Relaxed crystal structures

YSe2 (Immm), relaxed in r2SCAN+rVV10:
{"group": "Immm", "cell": {"a": 4.062, "b": 5.643, "c": 13.27}, "sites": [["Y", "4i", 0, 0, 0.3496], ["Se", "4g", 0, 0.2878, 0], ["Se", "4j", 0.5, 0, 0.2057]]}

Y2TeSe2 (Pnma), relaxed in r2SCAN+rVV10:
{"group": "Pnma", "cell": {"a": 11.274, "b": 4.127, "c": 11.345}, "sites": [["Y", "4c", 0.988, 0.25, 0.3206], ["Y", "4c", 0.2954, 0.25, 0.51], ["Te", "4c", 0.047, 0.25, 0.8734], ["Se", "4c", 0.8837, 0.25, 0.5565], ["Se", "4c", 0.2274, 0.25, 0.1921]]}

Y3AlSe6 (Cmc21), relaxed in r2SCAN+rVV10:
{"group": "Cmc2_1", "cell": {"a": 11.152, "b": 13.795, "c": 6.698}, "sites": [["Y", "4a", 0, 0.0969, 0], ["Y", "8b", 0.183, 0.4014, 0.0986], ["Al", "4a", 0, 0.2973, 0.6368], ["Se", "4a", 0, 0.2813, 0.2836], ["Se", "4a", 0, 0.4585, 0.7785], ["Se", "8b", 0.1633, 0.0344, 0.2978], ["Se", "8b", 0.1668, 0.2321, 0.813]]}

YAlSe3 (P21/c), relaxed in r2SCAN+rVV10:
{"group": "P2_1/c", "cell": {"a": 13.124, "b": 11.606, "c": 6.994, "beta": 103.52}, "sites": [["Y", "4e", 0.2594, 0.6518, 0.2385], ["Y", "4e", 0.2293, 0.0615, 0.2164], ["Al", "4e", 0.0457, 0.3469, 0.2295], ["Al", "4e", 0.5499, 0.8359, 0.2173], ["Se", "4e", 0.861, 0.3481, 0.156], ["Se", "4e", 0.1018, 0.5281, 0.3583], ["Se", "4e", 0.1333, 0.2145, 0.4803], ["Se", "4e", 0.3616, 0.8539, 0.1403], ["Se", "4e", 0.6289, 0.9889, 0.4154], ["Se", "4e", 0.5929, 0.6611, 0.3999]]}

Y2MgSe4 (Fd-3m), relaxed in r2SCAN+rVV10:
{"group": "Fd-3m", "origin": 2, "cell": {"a": 11.588}, "sites": [["Y", "16c", 0, 0, 0], ["Mg", "8b", 0.375, 0.375, 0.375], ["Se", "32e", 0.2459, 0.2459, 0.2459]]}
